Relaxed surfaces of In8SbAs7 (F-43m)

Miller indices refer to the conventional cell with roughly a = 12.5 Å. A slab's termination, or an adsorbate's site, needn't be the most stable one. Unless it was free, the lattice is the bulk crystal's, which may come from another functional.

A (110) slab (21 As, 24 In and 3 Sb atoms), relaxed in r2SCAN+rVV10 with the first 16 atoms held:
48
Lattice="8.5947 0 0 0 12.1548 0 0 0 25.1599" pbc="T T F"
As 2.143 3.039 11.55
As 6.452 3.039 11.55
In 4.297 4.504 11.467
In 0 4.562 11.538
As 2.155 9.116 11.538
As 6.44 9.116 11.538
In 4.297 10.64 11.55
In 0 10.581 11.62
As 0 0.008 13.693
As 4.297 0 13.693
In 2.155 1.515 13.693
In 6.44 1.515 13.693
As 0 6.069 13.693
Sb 4.297 6.077 13.693
In 2.072 7.651 13.693
In 6.523 7.651 13.693
As 2.169 2.922 6.929
As 6.426 2.922 6.929
As 2.213 8.814 6.924
As 6.382 8.814 6.924
In 0 10.041 7.525
In 4.297 4.244 7.617
In 0 4.17 7.67
In 4.297 10.212 7.667
In 2.223 1.655 9.267
In 6.372 1.655 9.267
In 2.147 7.648 9.309
In 6.448 7.648 9.309
Sb 0 12.153 9.306
As 4.297 0.032 9.385
As 0 6.117 9.408
As 4.297 6.128 9.395
As 2.135 3.053 15.85
As 6.459 3.053 15.85
As 2.131 9.189 15.831
As 6.464 9.189 15.831
In 0 4.617 15.941
In 4.297 10.7 15.929
In 0 10.742 15.973
In 4.297 4.553 16.058
In 2.155 7.207 17.528
In 6.44 7.207 17.528
In 2.188 1.146 17.612
In 6.407 1.146 17.612
As 0 5.919 18.248
As 4.297 5.938 18.323
As 4.297 11.951 18.265
Sb 0 11.906 18.577

A (100) slab (14 As, 16 In and 2 Sb atoms), relaxed in r2SCAN+rVV10 with the first 12 atoms held:
32
Lattice="8.5947 0 0 0 8.5947 0 0 0 26.5531" pbc="T T F"
Sb 0 0 11.732
As 4.297 0 11.741
As 0 4.297 11.724
As 4.297 4.297 11.732
In 4.297 2.155 13.247
In 4.297 6.44 13.247
In 0 2.225 13.306
In 0 6.37 13.306
As 2.155 2.143 14.771
As 6.44 2.143 14.771
As 2.155 6.452 14.771
As 6.44 6.452 14.771
In 4.297 6.357 8.257
In 0 2.149 8.373
As 2.493 2.191 8.499
As 6.102 2.191 8.499
As 1.829 6.427 8.519
As 6.766 6.427 8.519
In 2.25 0.01 10.086
In 6.344 0.01 10.086
In 2.155 4.301 10.178
In 6.44 4.301 10.178
In 2.137 0.001 16.314
In 6.458 0.001 16.314
In 2.153 4.294 16.324
In 6.442 4.294 16.324
As 0 3.939 17.915
As 4.297 8.212 17.895
As 0 0.309 17.95
In 0 6.416 18.122
Sb 4.297 4.762 18.207
In 4.297 2.082 18.258

A (110) slab (35 As, 40 In and 5 Sb atoms), relaxed in r2SCAN+rVV10 with the first 32 atoms held:
80
Lattice="8.5947 0 0 0 12.1548 0 0 0 33.7546" pbc="T T F"
As 0 0.008 13.693
As 4.297 0 13.693
In 2.155 1.515 13.693
In 6.44 1.515 13.693
As 0 6.069 13.693
Sb 4.297 6.077 13.693
In 2.072 7.651 13.693
In 6.523 7.651 13.693
As 2.143 3.039 15.835
As 6.452 3.039 15.835
In 0 4.562 15.847
As 2.155 9.116 15.847
As 6.44 9.116 15.847
In 0 10.581 15.765
In 4.297 10.64 15.835
In 4.297 4.504 15.918
Sb 0 0 17.99
In 2.225 1.573 17.99
In 6.37 1.573 17.99
As 0 6.077 17.99
As 4.297 6.086 17.99
In 2.143 7.592 17.99
In 6.452 7.592 17.99
As 4.297 12.147 17.99
As 2.143 3.039 20.144
As 6.452 3.039 20.144
In 4.297 4.504 20.062
In 0 4.562 20.133
As 2.155 9.116 20.133
As 6.44 9.116 20.133
In 4.297 10.64 20.145
In 0 10.581 20.215
As 2.173 2.951 6.867
As 6.422 2.951 6.867
As 2.221 8.736 6.897
As 6.373 8.736 6.897
In 0 9.957 7.467
In 4.297 4.264 7.592
In 4.297 10.147 7.639
In 0 4.174 7.651
In 2.229 1.615 9.158
In 6.366 1.615 9.158
Sb 0 12.126 9.179
In 2.149 7.612 9.304
In 6.445 7.612 9.304
As 4.297 12.148 9.333
As 0 6.088 9.424
As 4.297 6.095 9.419
As 2.131 2.957 11.465
As 6.463 2.957 11.465
In 4.297 4.441 11.475
As 2.138 9.119 11.502
As 6.456 9.119 11.502
In 0 10.648 11.545
In 4.297 10.644 11.537
In 0 4.526 11.553
In 2.147 1.493 22.283
In 6.448 1.493 22.283
As 0 6.031 22.333
In 2.078 7.634 22.289
In 6.517 7.634 22.289
As 4.297 12.121 22.328
Sb 4.297 5.992 22.41
As 0 12.103 22.398
As 2.13 2.998 24.473
As 6.465 2.998 24.473
As 2.136 9.145 24.453
As 6.459 9.145 24.453
In 0 4.569 24.578
In 4.297 10.661 24.562
In 0 10.675 24.672
In 4.297 4.47 24.767
In 2.165 7.157 26.146
In 6.43 7.157 26.146
In 2.176 1.089 26.234
In 6.419 1.089 26.234
As 0 5.885 26.874
As 4.297 11.911 26.895
As 4.297 5.901 26.998
Sb 0 11.867 27.259
